Relaxed structures from a DFT study of the etch step (*N)2(*NH)Si(OH) + H2O(g) → (*N)2Si(OH)2···*NH2 (H2O adding across the Si-N back bond (to *NH)) on β-Si3N4(0001) with 6.0 NH2 and 6.0 NH per nm²

They can include metastable forms, forms that only their symmetry keeps from distorting, and reference structures, such as a clean host or a free molecule. Many lattices were held, and may come from another functional. Learned potentials proposed many of the starting structures, and made any amorphous part.

A slab (46 H, 68 N, 2 O and 45 Si atoms), relaxed in r2SCAN+rVV10 with the first 60 atoms held:
161
Lattice="13.1581 0 0 -6.5791 11.3953 0 0 0 25" pbc="T T F"
H 10.907 0.976 6
H 6.859 1.361 6
H 1.971 1.461 6
H 4.328 4.775 6
H 0.28 5.159 6
H 8.55 5.26 6
H -2.251 8.573 6
H 6.859 8.958 6
H 1.971 9.058 6
H 4.546 1.866 6.36
H -0.657 2.727 6.36
H 9.269 3.005 6.359
H -2.033 5.664 6.36
H 5.922 6.525 6.36
H 2.689 6.803 6.359
H 4.546 9.463 6.36
H -0.657 10.323 6.36
H -3.89 10.602 6.359
N 8.772 0 7.197
Si 10.487 0.212 7.197
Si 7.731 1.379 7.197
Si 1.52 2.207 7.197
N -0.203 2.392 7.197
N 4.609 2.426 7.197
N 8.752 2.779 7.197
N 2.193 3.798 7.197
Si 3.908 4.011 7.197
Si 1.152 5.177 7.197
Si 8.099 6.006 7.197
N -1.97 6.225 7.197
N 6.376 6.191 7.197
N 2.173 6.577 7.197
N -4.386 7.597 7.197
Si -2.672 7.809 7.197
Si 7.731 8.975 7.197
Si 1.52 9.804 7.197
N -0.203 9.989 7.197
N 4.609 10.023 7.197
N -4.406 10.375 7.197
N 4.386 0 8.649
N 10.985 1.02 8.649
N 1.97 1.372 8.649
N 6.783 1.406 8.649
Si 5.059 1.591 8.649
Si -1.152 2.42 8.649
Si 9.251 3.586 8.649
N -2.193 3.799 8.649
N 4.406 4.818 8.649
N 0.203 5.205 8.649
N 8.549 5.171 8.649
Si -1.52 5.389 8.649
Si 5.427 6.218 8.649
Si 2.672 7.384 8.649
N 4.386 7.597 8.649
N -2.173 8.617 8.649
N 1.97 8.969 8.649
N 6.782 9.003 8.649
Si 5.059 9.188 8.649
Si -1.152 10.017 8.649
Si -3.908 11.183 8.649
N 8.776 0.002 10.136
Si 10.498 0.201 10.106
Si 7.737 1.388 10.103
Si 1.508 2.212 10.098
N -0.219 2.394 10.096
N 4.62 2.412 10.096
N 8.761 2.79 10.095
N 2.193 3.802 10.114
Si 3.912 3.996 10.097
Si 1.16 5.189 10.097
Si 8.089 6.009 10.098
N -1.966 6.21 10.093
N 6.364 6.188 10.092
N 2.181 6.592 10.094
N -4.386 7.598 10.129
Si -2.665 7.798 10.103
Si 7.738 8.987 10.101
Si 1.505 9.806 10.101
N -0.22 9.991 10.097
N 4.618 10.008 10.096
N -4.403 10.39 10.097
N 1.96 1.391 11.547
Si 9.251 3.603 11.549
N 4.411 4.798 11.548
N 0.214 5.221 11.547
N 8.543 5.178 11.55
Si 5.416 6.198 11.546
N 11.007 0.995 11.568
N 6.793 1.413 11.558
Si 5.07 1.582 11.559
Si -1.152 2.408 11.565
Si -1.503 5.391 11.555
Si 2.665 7.401 11.555
N -2.172 8.6 11.555
N 1.956 8.977 11.554
N 6.791 8.996 11.553
Si 5.075 9.175 11.553
Si -1.171 10.006 11.558
Si -3.927 11.204 11.562
N -2.188 3.797 11.66
N 4.386 7.588 11.652
N -2.202 11.394 11.654
N 4.561 2.451 12.944
N 8.739 2.727 12.926
N 6.429 6.184 12.926
N -2.006 6.263 12.935
N 2.164 6.538 12.941
N -0.159 10.009 12.936
N 4.55 10.026 12.943
N -4.459 10.334 12.927
Si 10.483 0.216 13.03
Si 7.722 1.354 13.02
Si 1.552 2.214 13.021
N -0.151 2.431 12.962
Si 3.893 4.024 13.009
Si 1.148 5.167 13.004
Si 8.128 6.002 13.014
Si -2.677 7.836 13.029
Si 7.725 8.947 13.017
Si 1.532 9.804 13.018
N 2.194 3.812 13.125
N -4.381 7.59 13.181
N 2.197 11.392 13.188
H 9.45 2.778 13.649
H -0.423 3.209 13.572
H -2.389 5.629 13.635
H 2.92 6.488 13.624
H 4.034 9.401 13.57
H -0.518 10.656 13.637
H 4.182 1.824 13.651
H 6.021 6.764 13.651
H -3.853 10.491 13.727
O 2.1 1.451 14.348
N 6.737 1.296 14.434
H 11.73 1.71 14.382
N 4.326 4.916 14.431
N 0.149 5.065 14.411
N 8.667 5.169 14.431
N -2.242 8.716 14.438
N 2.109 8.975 14.421
H 5.829 9.272 14.415
N 11 1.014 14.477
N 6.785 8.943 14.474
H 6.066 2.033 14.594
H 8.275 4.256 14.615
H 5.316 5.019 14.61
H -0.495 5.822 14.596
H 1.789 8.029 14.573
H -1.27 8.898 14.634
H 1.46 0.884 14.86
H 10.293 1.276 15.149
H 6.885 8.16 15.103
H 0.628 4.762 15.249
H 7.198 1.008 15.286
H 3.85 4.573 15.257
H 8.706 5.733 15.27
H -2.782 8.54 15.273
H 2.096 9.52 15.273
H 12.635 0.276 15.447
H 7.056 10.52 15.412
O 0.365 0.034 15.773

A slab (46 H, 68 N, 2 O and 45 Si atoms), relaxed in r2SCAN+rVV10 with the first 60 atoms held:
161
Lattice="13.1581 0 0 -6.5791 11.3953 0 0 0 25" pbc="T T F"
H 10.907 0.976 6
H 6.859 1.361 6
H 1.971 1.461 6
H 4.328 4.775 6
H 0.28 5.159 6
H 8.55 5.26 6
H -2.251 8.573 6
H 6.859 8.958 6
H 1.971 9.058 6
H 4.546 1.866 6.36
H -0.657 2.727 6.36
H 9.269 3.005 6.359
H -2.033 5.664 6.36
H 5.922 6.525 6.36
H 2.689 6.803 6.359
H 4.546 9.463 6.36
H -0.657 10.323 6.36
H -3.89 10.602 6.359
N 8.772 0 7.197
Si 10.487 0.212 7.197
Si 7.731 1.379 7.197
Si 1.52 2.207 7.197
N -0.203 2.392 7.197
N 4.609 2.426 7.197
N 8.752 2.779 7.197
N 2.193 3.798 7.197
Si 3.908 4.011 7.197
Si 1.152 5.177 7.197
Si 8.099 6.006 7.197
N -1.97 6.225 7.197
N 6.376 6.191 7.197
N 2.173 6.577 7.197
N -4.386 7.597 7.197
Si -2.672 7.809 7.197
Si 7.731 8.975 7.197
Si 1.52 9.804 7.197
N -0.203 9.989 7.197
N 4.609 10.023 7.197
N -4.406 10.375 7.197
N 4.386 0 8.649
N 10.985 1.02 8.649
N 1.97 1.372 8.649
N 6.783 1.406 8.649
Si 5.059 1.591 8.649
Si -1.152 2.42 8.649
Si 9.251 3.586 8.649
N -2.193 3.799 8.649
N 4.406 4.818 8.649
N 0.203 5.205 8.649
N 8.549 5.171 8.649
Si -1.52 5.389 8.649
Si 5.427 6.218 8.649
Si 2.672 7.384 8.649
N 4.386 7.597 8.649
N -2.173 8.617 8.649
N 1.97 8.969 8.649
N 6.782 9.003 8.649
Si 5.059 9.188 8.649
Si -1.152 10.017 8.649
Si -3.908 11.183 8.649
N 8.773 0 10.131
Si 10.494 0.2 10.102
Si 7.74 1.391 10.101
Si 1.503 2.211 10.091
N -0.221 2.392 10.094
N 4.617 2.413 10.095
N 8.759 2.795 10.096
N 2.192 3.799 10.123
Si 3.913 4 10.103
Si 1.159 5.19 10.103
Si 8.084 6.006 10.102
N -1.961 6.213 10.095
N 6.36 6.191 10.095
N 2.182 6.591 10.095
N -4.387 7.597 10.132
Si -2.666 7.797 10.101
Si 7.738 8.986 10.102
Si 1.508 9.804 10.102
N -0.217 9.988 10.093
N 4.619 10.01 10.095
N -4.393 10.384 10.096
N 1.949 1.37 11.535
N 4.389 0 11.648
N 10.989 1.003 11.556
N 6.796 1.418 11.555
Si 5.078 1.588 11.555
Si -1.166 2.409 11.556
Si 9.245 3.606 11.557
N -2.194 3.8 11.648
N 4.411 4.799 11.557
N 0.217 5.217 11.555
N 8.534 5.181 11.558
Si -1.5 5.386 11.558
Si 5.415 6.204 11.559
Si 2.668 7.398 11.559
N 4.388 7.597 11.648
N -2.172 8.604 11.555
N 1.953 8.973 11.556
N 6.799 9.033 11.562
Si 5.075 9.185 11.558
Si -1.159 10.005 11.554
Si -3.906 11.199 11.55
N -0.159 2.414 12.937
N 4.562 2.454 12.935
N 8.751 2.73 12.939
N 6.423 6.221 12.938
N -2.007 6.254 12.94
N 2.17 6.523 12.939
N -0.156 10.018 12.937
N 4.559 10.05 12.938
Si 10.475 0.229 13.02
Si 7.724 1.366 13.019
Si 1.533 2.224 12.977
Si 3.896 4.029 13.026
Si 1.141 5.16 13.025
Si 8.117 6.018 13.019
Si -2.675 7.82 13.016
Si 7.722 8.972 13.027
Si 1.539 9.805 13.019
N -4.395 10.354 12.976
N 2.192 3.792 13.149
N 8.77 0.001 13.182
N -4.383 7.612 13.177
H 9.511 2.68 13.62
H -0.48 3.111 13.613
H -2.408 5.623 13.635
H 2.924 6.472 13.627
H 6.072 6.881 13.632
H 4.137 9.417 13.619
H -3.579 10.192 13.578
H -0.494 10.701 13.616
H 4.224 1.824 13.657
H 1.918 0.408 14.135
O 2.018 1.372 14.311
N 10.912 1.136 14.423
N 6.723 1.298 14.428
N 4.301 4.913 14.443
N 0.17 5.048 14.439
N 8.684 5.191 14.425
N -2.246 8.743 14.414
N 6.719 8.901 14.428
N 2.1 8.974 14.424
H -1.264 8.948 14.548
H 6.043 9.644 14.549
H 11.889 1.355 14.56
H 6.097 2.076 14.589
H 8.375 4.236 14.551
H 5.273 5.117 14.623
H 1.8 8.018 14.559
H -0.48 5.79 14.653
H 10.477 0.824 15.281
H 7.223 1.055 15.274
H 3.809 4.591 15.272
H 0.666 4.708 15.257
H 8.601 5.72 15.283
H -2.677 8.423 15.272
H 7.218 8.715 15.288
H 2.05 9.506 15.282
H 2.155 2.601 15.699
O 2.211 3.361 16.312
H 2.161 2.974 17.19

A slab (46 H, 68 N, 2 O and 45 Si atoms), relaxed in r2SCAN+rVV10 with the first 60 atoms held:
161
Lattice="13.1581 0 0 -6.5791 11.3953 0 0 0 25" pbc="T T F"
H 10.907 0.976 6
H 6.859 1.361 6
H 1.971 1.461 6
H 4.328 4.775 6
H 0.28 5.159 6
H 8.55 5.26 6
H -2.251 8.573 6
H 6.859 8.958 6
H 1.971 9.058 6
H 4.546 1.866 6.36
H -0.657 2.727 6.36
H 9.269 3.005 6.359
H -2.033 5.664 6.36
H 5.922 6.525 6.36
H 2.689 6.803 6.359
H 4.546 9.463 6.36
H -0.657 10.323 6.36
H -3.89 10.602 6.359
N 8.772 0 7.197
Si 10.487 0.212 7.197
Si 7.731 1.379 7.197
Si 1.52 2.207 7.197
N -0.203 2.392 7.197
N 4.609 2.426 7.197
N 8.752 2.779 7.197
N 2.193 3.798 7.197
Si 3.908 4.011 7.197
Si 1.152 5.177 7.197
Si 8.099 6.006 7.197
N -1.97 6.225 7.197
N 6.376 6.191 7.197
N 2.173 6.577 7.197
N -4.386 7.597 7.197
Si -2.672 7.809 7.197
Si 7.731 8.975 7.197
Si 1.52 9.804 7.197
N -0.203 9.989 7.197
N 4.609 10.023 7.197
N -4.406 10.375 7.197
N 4.386 0 8.649
N 10.985 1.02 8.649
N 1.97 1.372 8.649
N 6.783 1.406 8.649
Si 5.059 1.591 8.649
Si -1.152 2.42 8.649
Si 9.251 3.586 8.649
N -2.193 3.799 8.649
N 4.406 4.818 8.649
N 0.203 5.205 8.649
N 8.549 5.171 8.649
Si -1.52 5.389 8.649
Si 5.427 6.218 8.649
Si 2.672 7.384 8.649
N 4.386 7.597 8.649
N -2.173 8.617 8.649
N 1.97 8.969 8.649
N 6.782 9.003 8.649
Si 5.059 9.188 8.649
Si -1.152 10.017 8.649
Si -3.908 11.183 8.649
N 8.772 0.001 10.129
Si 10.493 0.201 10.103
Si 7.739 1.391 10.101
Si 1.504 2.212 10.09
N -0.22 2.392 10.094
N 4.617 2.413 10.095
N 8.758 2.795 10.095
N 2.192 3.799 10.128
Si 3.913 4 10.103
Si 1.157 5.191 10.107
Si 8.083 6.006 10.102
N -1.959 6.211 10.096
N 6.358 6.19 10.096
N 2.182 6.591 10.093
N -4.387 7.596 10.132
Si -2.665 7.795 10.1
Si 7.738 8.986 10.102
Si 1.509 9.805 10.101
N -0.217 9.988 10.092
N 4.619 10.011 10.095
N -4.393 10.384 10.095
N 1.953 1.372 11.534
Si -3.903 11.2 11.546
N 4.391 0 11.646
N 10.986 1.003 11.557
N 6.795 1.42 11.555
Si 5.078 1.589 11.555
Si -1.167 2.406 11.555
Si 9.245 3.606 11.557
N 4.41 4.798 11.559
N 0.219 5.216 11.562
N 8.532 5.18 11.557
Si -1.497 5.384 11.559
Si 5.412 6.205 11.559
Si 2.666 7.399 11.556
N 4.387 7.599 11.648
N -2.172 8.605 11.554
N 1.956 8.975 11.554
N 6.799 9.033 11.561
Si 5.074 9.188 11.559
Si -1.157 10.004 11.553
N -2.194 3.799 11.651
N -0.156 2.402 12.933
N 4.556 2.453 12.935
N 8.748 2.731 12.939
N 6.422 6.225 12.938
N -2.018 6.251 12.938
N 2.166 6.522 12.93
N -0.154 10.017 12.935
N 4.565 10.055 12.94
Si 10.48 0.234 13.029
Si 7.725 1.363 13.017
Si 1.536 2.22 12.98
Si 3.89 4.027 13.027
Si 1.138 5.162 13.046
Si 8.116 6.02 13.017
Si -2.677 7.821 13.014
Si 7.721 8.973 13.025
Si 1.541 9.805 13.018
N -4.39 10.351 12.971
N 8.772 0.001 13.179
N 2.188 3.789 13.176
N -4.385 7.614 13.176
H 9.513 2.673 13.614
H -2.446 5.621 13.618
H 2.898 6.511 13.639
H 6.075 6.893 13.627
H 4.15 9.421 13.625
H -3.573 10.183 13.57
H -0.493 10.698 13.616
H 4.215 1.821 13.655
H -0.527 3.018 13.653
H 1.914 0.368 14.061
O 2.006 1.326 14.296
N 10.883 1.137 14.438
N 6.721 1.295 14.425
N 4.325 4.92 14.432
N 8.685 5.191 14.422
N -2.246 8.744 14.411
N 6.721 8.91 14.43
N 2.096 8.97 14.424
H 8.384 4.233 14.545
N 0.226 5.15 14.483
H -1.263 8.943 14.545
H 6.095 2.072 14.586
H 5.299 5.128 14.598
H -0.567 5.754 14.62
H 1.762 8.028 14.577
H 6.052 9.659 14.551
H 11.834 1.364 14.693
H 0.318 4.414 15.172
H 10.345 0.896 15.26
H 7.214 1.043 15.272
H 3.832 4.665 15.277
H 8.605 5.718 15.282
H -2.675 8.422 15.269
H 7.227 8.73 15.288
H 2.069 9.514 15.276
H 0.971 1.94 15.594
O 0.27 2.414 16.094
H 0.5 2.311 17.021

A slab (46 H, 68 N, 2 O and 45 Si atoms), relaxed in r2SCAN+rVV10 with the first 60 atoms held:
161
Lattice="13.1581 0 0 -6.5791 11.3953 0 0 0 25" pbc="T T F"
H 10.907 0.976 6
H 6.859 1.361 6
H 1.971 1.461 6
H 4.328 4.775 6
H 0.28 5.159 6
H 8.55 5.26 6
H -2.251 8.573 6
H 6.859 8.958 6
H 1.971 9.058 6
H 4.546 1.866 6.36
H -0.657 2.727 6.36
H 9.269 3.005 6.359
H -2.033 5.664 6.36
H 5.922 6.525 6.36
H 2.689 6.803 6.359
H 4.546 9.463 6.36
H -0.657 10.323 6.36
H -3.89 10.602 6.359
N 8.772 0 7.197
Si 10.487 0.212 7.197
Si 7.731 1.379 7.197
Si 1.52 2.207 7.197
N -0.203 2.392 7.197
N 4.609 2.426 7.197
N 8.752 2.779 7.197
N 2.193 3.798 7.197
Si 3.908 4.011 7.197
Si 1.152 5.177 7.197
Si 8.099 6.006 7.197
N -1.97 6.225 7.197
N 6.376 6.191 7.197
N 2.173 6.577 7.197
N -4.386 7.597 7.197
Si -2.672 7.809 7.197
Si 7.731 8.975 7.197
Si 1.52 9.804 7.197
N -0.203 9.989 7.197
N 4.609 10.023 7.197
N -4.406 10.375 7.197
N 4.386 0 8.649
N 10.985 1.02 8.649
N 1.97 1.372 8.649
N 6.783 1.406 8.649
Si 5.059 1.591 8.649
Si -1.152 2.42 8.649
Si 9.251 3.586 8.649
N -2.193 3.799 8.649
N 4.406 4.818 8.649
N 0.203 5.205 8.649
N 8.549 5.171 8.649
Si -1.52 5.389 8.649
Si 5.427 6.218 8.649
Si 2.672 7.384 8.649
N 4.386 7.597 8.649
N -2.173 8.617 8.649
N 1.97 8.969 8.649
N 6.782 9.003 8.649
Si 5.059 9.188 8.649
Si -1.152 10.017 8.649
Si -3.908 11.183 8.649
N 8.773 0 10.131
Si 10.494 0.2 10.102
Si 7.74 1.391 10.101
Si 1.503 2.211 10.09
N -0.221 2.393 10.094
N 4.617 2.413 10.095
N 8.758 2.795 10.096
N 2.192 3.799 10.124
Si 3.913 4 10.103
Si 1.159 5.19 10.103
Si 8.084 6.006 10.102
N -1.961 6.212 10.095
N 6.36 6.191 10.095
N 2.182 6.591 10.094
N 8.771 7.597 10.131
Si -2.666 7.797 10.1
Si 7.737 8.986 10.102
Si 1.508 9.804 10.102
N -0.218 9.988 10.093
N 4.619 10.01 10.095
N -4.393 10.384 10.096
N 1.948 1.369 11.535
N 4.389 -0.001 11.648
N 10.989 1.003 11.556
N 6.796 1.418 11.555
Si 5.078 1.588 11.554
Si -1.166 2.409 11.556
Si 9.245 3.606 11.558
N -2.194 3.801 11.647
N 4.411 4.799 11.557
N 0.217 5.217 11.555
N 8.533 5.181 11.558
Si -1.5 5.386 11.558
Si 5.415 6.204 11.559
Si 2.668 7.398 11.558
N 4.388 7.597 11.647
N -2.173 8.605 11.554
N 1.954 8.973 11.555
N 6.799 9.033 11.561
Si 5.074 9.186 11.559
Si -1.159 10.004 11.554
Si -3.906 11.199 11.55
N -0.159 2.416 12.937
N 4.562 2.454 12.934
N 8.751 2.729 12.938
N 6.422 6.219 12.938
N -2.006 6.255 12.94
N 2.17 6.523 12.938
N -0.156 10.017 12.936
N 4.56 10.051 12.938
Si 10.475 0.23 13.02
Si 7.724 1.365 13.018
Si 1.532 2.224 12.976
Si 3.895 4.028 13.026
Si 1.141 5.16 13.026
Si 8.117 6.018 13.019
Si -2.676 7.821 13.016
Si 7.721 8.972 13.027
Si 1.539 9.805 13.019
N -4.396 10.354 12.976
N 8.77 0.001 13.181
N 2.191 3.791 13.15
N -4.384 7.612 13.176
H 9.51 2.68 13.62
H -0.48 3.112 13.614
H -2.404 5.624 13.636
H 2.923 6.474 13.628
H 6.07 6.878 13.633
H 4.139 9.418 13.62
H -3.58 10.19 13.578
H -0.494 10.699 13.616
H 4.224 1.824 13.657
H 1.921 0.406 14.132
O 2.019 1.37 14.309
N 10.911 1.137 14.423
N 6.722 1.299 14.427
N 4.301 4.911 14.444
N 0.172 5.048 14.441
N 8.685 5.19 14.425
N -2.249 8.746 14.412
N 6.718 8.901 14.428
N 2.101 8.974 14.424
H 11.889 1.358 14.557
H 6.095 2.075 14.589
H 8.376 4.236 14.554
H 5.274 5.111 14.626
H 1.798 8.019 14.562
H -1.268 8.951 14.551
H 6.047 9.647 14.556
H -0.473 5.791 14.663
H 10.48 0.823 15.282
H 7.218 1.051 15.274
H 3.808 4.592 15.273
H 0.668 4.698 15.256
H 8.613 5.72 15.284
H -2.688 8.439 15.271
H 7.213 8.7 15.287
H 2.054 9.508 15.282
H 2.132 2.584 15.703
O 2.172 3.342 16.319
H 2.046 2.958 17.191

A slab (46 H, 68 N, 2 O and 45 Si atoms), relaxed in r2SCAN+rVV10 with the first 60 atoms held:
161
Lattice="13.1581 0 0 -6.5791 11.3953 0 0 0 25" pbc="T T F"
H 10.907 0.976 6
H 6.859 1.361 6
H 1.971 1.461 6
H 4.328 4.775 6
H 0.28 5.159 6
H 8.55 5.26 6
H -2.251 8.573 6
H 6.859 8.958 6
H 1.971 9.058 6
H 4.546 1.866 6.36
H -0.657 2.727 6.36
H 9.269 3.005 6.359
H -2.033 5.664 6.36
H 5.922 6.525 6.36
H 2.689 6.803 6.359
H 4.546 9.463 6.36
H -0.657 10.323 6.36
H -3.89 10.602 6.359
N 8.772 0 7.197
Si 10.487 0.212 7.197
Si 7.731 1.379 7.197
Si 1.52 2.207 7.197
N -0.203 2.392 7.197
N 4.609 2.426 7.197
N 8.752 2.779 7.197
N 2.193 3.798 7.197
Si 3.908 4.011 7.197
Si 1.152 5.177 7.197
Si 8.099 6.006 7.197
N -1.97 6.225 7.197
N 6.376 6.191 7.197
N 2.173 6.577 7.197
N -4.386 7.597 7.197
Si -2.672 7.809 7.197
Si 7.731 8.975 7.197
Si 1.52 9.804 7.197
N -0.203 9.989 7.197
N 4.609 10.023 7.197
N -4.406 10.375 7.197
N 4.386 0 8.649
N 10.985 1.02 8.649
N 1.97 1.372 8.649
N 6.783 1.406 8.649
Si 5.059 1.591 8.649
Si -1.152 2.42 8.649
Si 9.251 3.586 8.649
N -2.193 3.799 8.649
N 4.406 4.818 8.649
N 0.203 5.205 8.649
N 8.549 5.171 8.649
Si -1.52 5.389 8.649
Si 5.427 6.218 8.649
Si 2.672 7.384 8.649
N 4.386 7.597 8.649
N -2.173 8.617 8.649
N 1.97 8.969 8.649
N 6.782 9.003 8.649
Si 5.059 9.188 8.649
Si -1.152 10.017 8.649
Si -3.908 11.183 8.649
N 8.773 0 10.132
Si 10.494 0.2 10.103
Si 7.739 1.392 10.102
Si 1.506 2.211 10.098
N -0.219 2.388 10.097
N 4.618 2.413 10.095
N 8.761 2.793 10.097
N 2.192 3.8 10.116
Si 3.91 3.997 10.097
Si 1.159 5.188 10.099
Si 8.091 6.007 10.101
N -1.965 6.21 10.093
N 6.364 6.191 10.094
N 2.181 6.591 10.094
N -4.386 7.599 10.129
Si -2.664 7.798 10.106
Si 7.738 8.986 10.099
Si 1.504 9.806 10.101
N -0.222 9.988 10.097
N 4.617 10.008 10.096
N -4.401 10.39 10.094
N 1.962 1.386 11.549
N 4.403 4.803 11.548
N 0.215 5.215 11.548
Si 5.413 6.201 11.545
Si -3.915 11.206 11.549
N 10.996 0.997 11.56
N 6.795 1.419 11.555
Si 5.075 1.586 11.555
Si -1.155 2.402 11.565
Si 9.251 3.603 11.559
N 8.542 5.18 11.554
Si -1.504 5.385 11.553
Si 2.664 7.4 11.555
N -2.174 8.597 11.563
N 1.953 8.975 11.555
N 6.793 9.013 11.554
Si 5.074 9.181 11.556
Si -1.17 9.999 11.559
N 4.384 0 11.652
N -2.187 3.793 11.655
N 4.385 7.593 11.653
N 4.566 2.458 12.935
N 8.748 2.731 12.94
N 6.428 6.183 12.921
N -2.002 6.258 12.929
N 2.163 6.53 12.937
N -0.16 10.019 12.94
N 4.552 10.037 12.947
N -4.43 10.341 12.93
Si 10.475 0.226 13.022
Si 7.724 1.365 13.018
Si 1.549 2.211 13.019
N -0.149 2.394 12.955
Si 3.888 4.025 13.007
Si 1.138 5.162 13.012
Si 8.128 6.004 13.023
Si -2.675 7.822 13.047
Si 7.736 8.956 13.008
Si 1.532 9.808 13.015
N 2.189 3.807 13.139
N 8.771 0 13.179
N 8.77 7.597 13.171
H 4.184 1.835 13.644
H 9.502 2.689 13.627
H -0.484 3.082 13.632
H -2.348 5.628 13.65
H 2.907 6.503 13.633
H 4.059 9.408 13.587
H -0.489 10.714 13.612
H 5.958 6.617 13.706
H -3.74 10.401 13.673
N 10.91 1.13 14.426
N 6.722 1.286 14.424
O 2.11 1.514 14.387
N 4.339 4.902 14.439
N 0.151 5.076 14.425
N 8.658 5.196 14.442
N 2.105 8.976 14.421
H 5.973 9.6 14.397
N -2.207 8.576 14.506
N 6.831 9.06 14.497
H 11.889 1.338 14.566
H 6.06 2.034 14.576
H 8.384 4.245 14.634
H -0.473 5.845 14.63
H 1.762 8.035 14.565
H -1.289 8.987 14.579
H 1.933 0.6 14.668
H 5.329 4.908 14.652
H 6.629 8.186 14.967
H -2.878 9.007 15.126
H 3.819 4.58 15.247
H 10.47 0.818 15.282
H 7.206 1.04 15.277
H 0.63 4.75 15.254
H 8.823 5.75 15.269
H 2.039 9.52 15.273
H -5.226 9.961 15.497
O -4.473 10.506 15.874
H -4.736 10.762 16.762

A slab (46 H, 68 N, 2 O and 45 Si atoms), relaxed in r2SCAN+rVV10 with the first 60 atoms held:
161
Lattice="13.1581 0 0 -6.5791 11.3953 0 0 0 25" pbc="T T F"
H 10.907 0.976 6
H 6.859 1.361 6
H 1.971 1.461 6
H 4.328 4.775 6
H 0.28 5.159 6
H 8.55 5.26 6
H -2.251 8.573 6
H 6.859 8.958 6
H 1.971 9.058 6
H 4.546 1.866 6.36
H -0.657 2.727 6.36
H 9.269 3.005 6.359
H -2.033 5.664 6.36
H 5.922 6.525 6.36
H 2.689 6.803 6.359
H 4.546 9.463 6.36
H -0.657 10.323 6.36
H -3.89 10.602 6.359
N 8.772 0 7.197
Si 10.487 0.212 7.197
Si 7.731 1.379 7.197
Si 1.52 2.207 7.197
N -0.203 2.392 7.197
N 4.609 2.426 7.197
N 8.752 2.779 7.197
N 2.193 3.798 7.197
Si 3.908 4.011 7.197
Si 1.152 5.177 7.197
Si 8.099 6.006 7.197
N -1.97 6.225 7.197
N 6.376 6.191 7.197
N 2.173 6.577 7.197
N -4.386 7.597 7.197
Si -2.672 7.809 7.197
Si 7.731 8.975 7.197
Si 1.52 9.804 7.197
N -0.203 9.989 7.197
N 4.609 10.023 7.197
N -4.406 10.375 7.197
N 4.386 0 8.649
N 10.985 1.02 8.649
N 1.97 1.372 8.649
N 6.783 1.406 8.649
Si 5.059 1.591 8.649
Si -1.152 2.42 8.649
Si 9.251 3.586 8.649
N -2.193 3.799 8.649
N 4.406 4.818 8.649
N 0.203 5.205 8.649
N 8.549 5.171 8.649
Si -1.52 5.389 8.649
Si 5.427 6.218 8.649
Si 2.672 7.384 8.649
N 4.386 7.597 8.649
N -2.173 8.617 8.649
N 1.97 8.969 8.649
N 6.782 9.003 8.649
Si 5.059 9.188 8.649
Si -1.152 10.017 8.649
Si -3.908 11.183 8.649
Si 10.506 0.197 10.109
Si 7.741 1.378 10.096
Si 1.516 2.19 10.147
N -0.219 2.404 10.105
N 4.619 2.414 10.089
N 8.755 2.784 10.087
N 2.19 3.786 10.119
Si 3.907 3.996 10.098
Si 1.161 5.176 10.096
Si 8.074 6.008 10.099
N -1.967 6.222 10.082
N 6.352 6.182 10.099
N 2.176 6.585 10.088
N 8.769 7.596 10.132
Si -2.67 7.803 10.098
Si 7.741 8.99 10.099
Si 1.509 9.8 10.103
N -0.215 9.989 10.093
N 4.63 10.01 10.099
N -4.39 10.384 10.093
N 2.207 11.39 10.137
N 6.804 1.404 11.547
Si 5.083 1.594 11.549
Si -1.214 2.449 11.508
Si 9.217 3.608 11.539
N 0.204 5.205 11.543
Si -1.51 5.402 11.533
Si 2.672 7.389 11.549
N 4.389 0.004 11.639
N 11.016 1 11.582
N 1.904 1.346 11.618
N 10.927 3.826 11.595
N 4.37 4.801 11.554
N 8.505 5.171 11.553
Si 5.398 6.182 11.56
N 4.389 7.588 11.638
N -2.163 8.593 11.556
N 1.95 8.962 11.555
N 6.804 9.012 11.557
Si 5.082 9.169 11.555
Si -1.164 10.007 11.552
Si -3.909 11.197 11.558
N 4.62 2.478 12.917
N 8.756 2.714 12.921
N -2.018 6.237 12.929
N 6.403 6.197 12.946
N 2.19 6.5 12.922
N -0.16 10.014 12.937
N 4.551 10.019 12.933
N -4.339 10.252 12.931
Si 10.476 0.19 13.034
Si 7.721 1.353 13.012
N -0.296 2.648 13.022
Si 3.818 3.981 13
Si 1.172 5.136 12.992
Si 8.095 5.983 13.023
Si -2.679 7.806 13.013
Si 7.738 8.914 13.009
Si 1.534 9.795 13.016
N 2.11 3.713 13.121
Si 1.469 2.003 13.24
N 8.779 7.558 13.186
N 2.191 11.389 13.175
H -0.427 3.604 13.385
H 4.207 1.861 13.619
H 9.465 2.781 13.645
H -2.43 5.599 13.61
H 2.947 6.435 13.606
H 6.055 6.86 13.639
H 4.119 9.383 13.605
H -3.564 10.173 13.591
H -0.493 10.702 13.613
H -0.873 2.111 13.69
H -5.5 11.259 13.778
O 0.538 0.667 13.902
N 6.733 1.292 14.423
N 4.234 4.898 14.416
N 0.145 5.122 14.389
N 8.654 5.139 14.43
N -2.232 8.703 14.423
N 6.731 8.878 14.409
N 2.098 8.958 14.414
N 10.99 1.009 14.472
O 2.625 1.707 14.492
H -0.477 5.903 14.54
H 1.813 7.996 14.539
H -1.25 8.922 14.535
H 6.06 9.629 14.509
H 6.044 2.018 14.564
H 8.255 4.223 14.59
H 5.22 5.076 14.555
H 11.904 0.718 14.815
H 2.355 0.929 14.987
H 10.311 1.078 15.216
H 0.594 4.813 15.241
H 7.189 1.017 15.281
H 3.819 4.508 15.254
H 8.601 5.699 15.272
H -2.639 8.362 15.284
H 7.226 8.713 15.276
H 2.066 9.479 15.28
